Relaxed structures: Cc Cu2SnS3(010) on I-42d CuGaS2(110)

1 cell of Cu2SnS3(010) on 1 of CuGaS2(110), with [100] along [1-11]; the film is strained by −1.7% and −3.4% in the plane and +2.6% along its normal. The learned potential PET-MAD placed the film on the substrate, for up to three pairs of terminations. DFT then relaxed up to 6 Å on each side of the interface, with the rest of the substrate held and the rest of the film rigid, and the same atoms of each slab alone.

The interface (28 Cu, 12 Ga, 48 S and 8 Sn atoms), relaxed in r2SCAN+rVV10:
96
Lattice="6.4373 0 0 -2.0646 6.0972 0 0 0 57.6" pbc="T T F"
S 3.248 2.337 6.569
S -1.048 5.406 6.893
Ga 2.928 0.373 7.413
Cu 5.068 3.237 7.422
Cu 2.353 2.87 8.59
S 0.088 2.283 8.801
S 2.195 5.25 8.768
Ga 4.312 6.092 8.766
S 3.263 2.287 10.634
Ga -1.013 3.061 10.645
Cu 1.143 6.093 10.63
S -1.018 5.346 10.652
Cu 0 0 12.521
S 0.029 2.285 12.522
Ga 2.186 3.049 12.521
S 2.218 5.337 12.519
Ga 3.219 0 14.396
S 3.25 2.288 14.398
Cu -1.032 3.049 14.396
S -1.003 5.334 14.395
Ga 0 0 16.272
S 0.031 2.288 16.27
Cu 2.186 3.049 16.272
S 2.216 5.334 16.274
Cu 3.219 0 18.148
S 3.248 2.285 18.146
Ga -1.032 3.049 18.148
S -1.001 5.337 18.15
Cu 0 0 20.024
S 0.029 2.285 20.025
Ga 2.186 3.049 20.024
S 2.218 5.337 20.022
Ga 3.219 0 21.899
S 3.25 2.288 21.901
Cu -1.032 3.049 21.899
S -1.003 5.334 21.898
Ga -0.001 0.004 23.771
S 0.028 2.291 23.774
Cu 2.185 3.044 23.776
S 2.218 5.329 23.77
Cu 3.211 0.003 25.63
S 3.249 2.285 25.649
S -1.004 5.344 25.646
Ga -1.03 3.056 25.656
Cu 0.021 0.014 27.526
S 0.015 2.298 27.539
Ga 2.172 3.05 27.517
S 2.243 5.341 27.47
Cu -1.031 3.089 29.416
S 3.223 2.42 29.454
S -1.194 5.347 29.47
Sn 1.082 6.052 29.556
S 0.047 2.296 31.243
Cu 6.407 0.044 31.394
Cu 2.157 3.101 31.372
S 2.228 5.354 31.529
Sn 5.324 2.989 33.218
S 3.035 2.325 33.314
S -0.993 5.463 33.27
Cu 3.244 0.07 33.362
Cu 2.206 3.117 35.261
S 2.011 5.378 35.309
S 0.024 2.422 35.372
Sn 4.301 6.038 35.417
S 3.25 2.294 37.101
Cu 3.166 0.041 37.243
Cu 5.355 3.086 37.263
S -1.001 5.341 37.404
Sn 2.119 2.989 39.093
S 2.204 5.47 39.136
Cu 0.014 0.062 39.239
S -0.171 2.326 39.198
Cu -1.012 3.117 41.146
S -1.208 5.378 41.194
S 3.242 2.422 41.256
Sn 1.083 6.038 41.302
S 0.031 2.294 42.986
Cu 6.385 0.041 43.127
Cu 2.137 3.086 43.147
S 2.218 5.341 43.289
Sn 5.338 2.989 44.978
S -1.014 5.47 45.02
Cu 3.233 0.062 45.123
S 3.048 2.326 45.083
Cu 2.219 3.108 47.049
S 0.027 2.424 47.119
S 2.001 5.363 47.055
Sn 4.284 6.038 47.18
S 3.244 2.296 48.861
Cu 3.252 0.043 49.075
Cu 5.356 3.045 49.096
S -0.958 5.326 49.12
Cu 6.041 0.276 50.391
S -0.174 2.366 51.014
Sn 2.162 3.085 50.973
S 2.062 5.528 51.039

The strained slab of Cc Cu2SnS3(010) alone (16 Cu, 24 S and 8 Sn atoms), relaxed in r2SCAN+rVV10:
48
Lattice="6.4373 0 0 -2.0646 6.0972 0 0 0 35.84" pbc="T T F"
S 3.092 2.539 7.063
S -1.23 5.439 7.077
Sn 3.14 0.11 7.201
Cu 5.015 3.353 7.751
Cu 6.386 0.017 9.023
S 0.092 2.297 8.994
Cu 2.23 3.135 9.05
S 2.194 5.387 9.249
Sn 5.332 2.997 10.948
S -1.004 5.476 10.993
Cu 3.239 0.083 11.094
S 3.039 2.337 11.053
Cu 2.212 3.126 12.996
S 2.017 5.387 13.044
S 0.03 2.432 13.107
Sn 4.307 6.047 13.152
S 3.256 2.304 14.836
Cu 3.172 0.05 14.978
Cu 5.361 3.095 14.998
S -0.995 5.35 15.14
Sn 2.125 2.998 16.828
S -0.165 2.335 16.933
S 2.211 5.479 16.871
Cu 0.02 0.071 16.974
Cu -1.006 3.126 18.881
S -1.202 5.387 18.929
S 3.248 2.432 18.991
Sn 1.088 6.047 19.037
S 0.037 2.304 20.721
Cu 6.391 0.05 20.863
Cu 2.143 3.095 20.882
S 2.224 5.35 21.024
Sn 5.344 2.998 22.713
S 3.054 2.335 22.818
S -1.008 5.479 22.755
Cu 3.239 0.071 22.858
Cu 2.225 3.117 24.784
S 2.007 5.372 24.79
S 0.033 2.433 24.854
Sn 4.29 6.047 24.915
S 3.25 2.305 26.596
Cu 3.258 0.052 26.81
Cu 5.362 3.054 26.831
S -0.952 5.335 26.855
Cu 6.047 0.285 28.126
S -0.168 2.376 28.749
Sn 2.168 3.094 28.708
S 2.068 5.537 28.774

The interface (28 Cu, 12 Ga, 48 S and 8 Sn atoms), relaxed in r2SCAN+rVV10:
96
Lattice="6.4373 0 0 -2.0646 6.0972 0 0 0 60.48" pbc="T T F"
S 3.248 2.337 6.777
S -1.048 5.406 7.101
Ga 2.928 0.373 7.622
Cu 5.068 3.237 7.63
Cu 2.353 2.87 8.798
S 0.088 2.283 9.009
S 2.195 5.25 8.977
Ga 4.312 6.092 8.974
S 3.263 2.287 10.843
Cu 1.143 6.093 10.838
Ga -1.013 3.061 10.853
S -1.018 5.346 10.86
Cu 0 0 12.729
S 0.029 2.285 12.731
Ga 2.186 3.049 12.729
S 2.218 5.337 12.727
Ga 3.219 0 14.605
S 3.25 2.288 14.607
Cu -1.032 3.049 14.605
S -1.003 5.334 14.603
Ga 0 0 16.481
S 0.031 2.288 16.479
Cu 2.186 3.049 16.481
S 2.216 5.334 16.482
Cu 3.219 0 18.356
S 3.248 2.285 18.355
Ga -1.032 3.049 18.356
S -1.001 5.337 18.358
Cu 0 0 20.232
S 0.029 2.285 20.234
Ga 2.186 3.049 20.232
S 2.218 5.337 20.23
Ga 3.219 0 22.108
S 3.25 2.288 22.11
Cu -1.032 3.049 22.108
S -1.003 5.334 22.106
Ga 0.002 0.006 23.973
S 0.006 2.293 24.001
Cu 2.167 3.036 23.981
S 2.225 5.323 23.971
Cu 3.265 0.003 25.849
S -0.961 5.336 25.834
S 3.22 2.279 25.865
Ga 5.382 3.041 25.903
Cu 6.152 0.185 27.277
Ga 2.077 3.093 27.67
S -0.059 2.331 27.829
S 2.16 5.33 27.754
Cu 3.581 0.163 29.608
S 3.227 2.317 29.57
Sn 1.962 3.016 31.49
S -0.362 2.18 31.553
S 1.785 5.413 31.611
Cu 5.833 0.057 32.19
Cu 0.929 6.031 33.608
S 2.898 2.201 33.678
Sn 5.235 3.024 33.723
S -1.259 5.418 33.686
S 1.99 5.23 35.436
Cu 1.91 2.985 35.59
Cu 4.092 6.035 35.57
S -0.2 2.185 35.732
Sn 0.964 6.081 37.42
S 2.922 2.366 37.525
S -1.359 5.205 37.463
Cu 5.126 2.916 37.566
S -0.301 2.369 39.521
Cu 1.903 2.909 39.473
S 1.861 5.199 39.583
Sn 4.181 6.085 39.629
S 3.017 2.184 41.313
Cu 5.125 2.986 41.455
Cu 0.878 6.033 41.474
S -1.232 5.233 41.616
S -0.326 2.156 43.347
Sn 1.996 3.033 43.305
S 1.89 5.414 43.41
Cu 4.094 5.965 43.45
S -1.333 5.417 45.405
Cu 0.871 5.958 45.357
S 2.893 2.15 45.468
Sn 5.213 3.037 45.513
S 1.985 5.233 47.198
Cu 4.092 6.035 47.339
Cu 1.91 2.985 47.359
S -0.2 2.185 47.501
S 3.038 2.363 49.205
Sn 0.932 6.072 49.19
Cu 5.212 2.999 49.326
S -1.402 5.259 49.295
Cu 1.7 3.177 50.71
S -0.245 2.284 51.243
S 1.727 5.284 51.379
Sn 4.089 5.978 51.578
Cu -1.054 3.574 52.711
S -1.664 5.307 53.72

The strained slab of Cc Cu2SnS3(010) alone (16 Cu, 24 S and 8 Sn atoms), relaxed in r2SCAN+rVV10:
48
Lattice="6.4373 0 0 -2.0646 6.0972 0 0 0 38.4" pbc="T T F"
S 2.596 2.226 6.927
Cu 3.203 0.513 7.974
Sn 1.939 2.885 9.084
S -0.442 2.217 9.292
S 1.965 5.296 9.416
Cu 5.956 0.105 9.972
Cu 1.011 6.042 11.336
S 2.861 2.207 11.366
Sn 5.196 3.03 11.476
S -1.178 5.422 11.462
S 2.015 5.221 13.182
Cu 1.915 2.981 13.319
Cu 4.097 6.032 13.299
S -0.195 2.182 13.461
Sn 0.969 6.078 15.15
S -1.354 5.201 15.192
S 2.927 2.362 15.255
Cu 5.131 2.913 15.295
S -0.296 2.365 17.25
Cu 1.908 2.906 17.202
S 1.866 5.196 17.313
Sn 4.186 6.082 17.358
S 3.022 2.181 19.042
Cu 5.129 2.983 19.184
Cu 0.883 6.03 19.204
S -1.228 5.23 19.346
Sn 2.001 3.029 21.034
S -0.322 2.153 21.076
S 1.894 5.411 21.139
Cu 4.098 5.962 21.18
S -1.328 5.414 23.135
Cu 0.875 5.954 23.087
S 2.898 2.147 23.197
Sn 5.218 3.033 23.243
S 1.99 5.229 24.927
Cu 1.915 2.981 25.088
Cu 4.097 6.032 25.068
S -0.195 2.182 25.23
S 3.043 2.359 26.934
Sn 0.936 6.068 26.919
S -1.397 5.255 27.024
Cu 5.217 2.996 27.055
Cu 1.705 3.174 28.439
S -0.24 2.28 28.973
S 1.732 5.28 29.108
Sn 4.094 5.974 29.307
Cu -1.05 3.57 30.44
S -1.659 5.304 31.449
